Relaxed surfaces of HfSm2N3 (C2/c)

Miller indices refer to the conventional cell with roughly a = 6.0 Å, b = 10.2 Å, c = 6.0 Å, beta = 111.0°. A slab's termination, or an adsorbate's site, needn't be the most stable one. Unless it was free, the lattice is the bulk crystal's, which may come from another functional.

A (131) slab (6 Hf, 18 N and 12 Sm atoms), relaxed in RPBE:
36
Lattice="7.7492 0 0 2.9921 9.3418 0 0 0 20.7044" pbc="T T F"
N 0.521 1.071 7.939
Sm 5.767 1.939 7.888
Sm 1.156 3.545 7.935
Sm 4.248 5.173 7.899
N 1.977 6.11 7.861
Sm 7.38 6.752 7.891
N 4.868 7.692 7.901
N 8.318 8.945 7.93
N 3.414 2.566 8.059
N 6.571 4.339 8.105
Hf 2.529 0.483 8.164
Hf 2.668 8.222 8.162
N 2.697 0.556 10.297
Hf 6.506 4.327 10.317
N 4.337 4.937 10.342
Sm 1.947 5.816 10.306
Sm 8.009 9.024 10.339
Sm 8.069 1.276 10.398
N 5.679 2.156 10.362
Hf 3.51 2.765 10.388
N 8.882 3.546 10.352
N 7.318 6.537 10.407
Sm 4.999 7.41 10.365
N 10.378 8.217 10.352
Hf 7.486 6.609 12.541
Hf 10.339 8.212 12.542
N 3.444 2.753 12.6
N 6.601 4.527 12.646
Sm 2.635 0.341 12.813
N 8.038 0.982 12.844
Sm 5.768 1.919 12.805
Sm 8.859 3.547 12.77
Sm 4.249 5.153 12.817
N 9.494 6.021 12.766
N 4.69 7.489 12.775
N 8.14 8.742 12.803

A (131) slab with N added as an adsorbate (6 Hf, 19 N and 12 Sm atoms), relaxed in RPBE with the first 23 atoms held:
37
Lattice="7.7492 0 0 2.9921 9.3418 0 0 0 20.7044" pbc="T T F"
Sm 5.767 1.939 6.638
Sm 4.248 5.173 6.649
N 1.977 6.11 6.611
Sm 7.38 6.752 6.641
N 0.521 1.071 6.689
Sm 1.156 3.545 6.685
N 4.868 7.692 6.651
N 8.318 8.945 6.68
N 3.414 2.566 6.809
Hf 2.529 0.483 6.914
N 6.571 4.339 6.855
Hf 2.668 8.222 6.912
N 2.697 0.556 9.047
Sm 8.069 1.276 9.148
N 5.679 2.156 9.112
Hf 3.51 2.765 9.138
N 8.882 3.546 9.102
Hf 6.506 4.327 9.067
N 4.337 4.937 9.092
Sm 1.947 5.816 9.056
Sm 4.999 7.41 9.115
N 10.378 8.217 9.102
Sm 8.009 9.024 9.089
N 7.32 6.533 9.117
N 6.632 4.397 11.303
Hf 7.458 6.566 11.284
Hf 10.225 8.241 11.31
N 3.457 2.762 11.375
Sm 2.64 0.352 11.54
Sm 1.142 3.545 11.532
Sm 4.288 5.165 11.541
N 9.503 5.996 11.49
N 8.189 8.856 11.502
N 8.036 1.123 11.558
Sm 5.775 1.962 11.568
N 5.616 7.216 11.824
N 4.339 7.611 11.796

A (131) slab (6 Hf, 18 N and 12 Sm atoms), relaxed in RPBE with the first 23 atoms held:
36
Lattice="7.7492 0 0 2.9921 9.3418 0 0 0 20.7044" pbc="T T F"
Sm 5.767 1.939 6.638
Sm 4.248 5.173 6.649
N 1.977 6.11 6.611
Sm 7.38 6.752 6.641
N 0.521 1.071 6.689
Sm 1.156 3.545 6.685
N 4.868 7.692 6.651
N 8.318 8.945 6.68
N 3.414 2.566 6.809
Hf 2.529 0.483 6.914
N 6.571 4.339 6.855
Hf 2.668 8.222 6.912
N 2.697 0.556 9.047
Sm 8.069 1.276 9.148
N 5.679 2.156 9.112
Hf 3.51 2.765 9.138
N 8.882 3.546 9.102
Hf 6.506 4.327 9.067
N 4.337 4.937 9.092
Sm 1.947 5.816 9.056
Sm 4.999 7.41 9.115
N 10.378 8.217 9.102
Sm 8.009 9.024 9.089
N 7.299 6.538 9.143
Hf 7.339 6.61 11.28
Hf 10.191 8.219 11.303
N 3.467 2.744 11.363
N 6.613 4.472 11.366
Sm 8.9 3.606 11.519
N 5.26 7.33 11.549
N 8.177 8.789 11.519
Sm 2.666 0.335 11.567
N 8.035 0.903 11.625
Sm 5.796 1.97 11.555
Sm 4.282 5.157 11.559
N 9.533 6.06 11.558
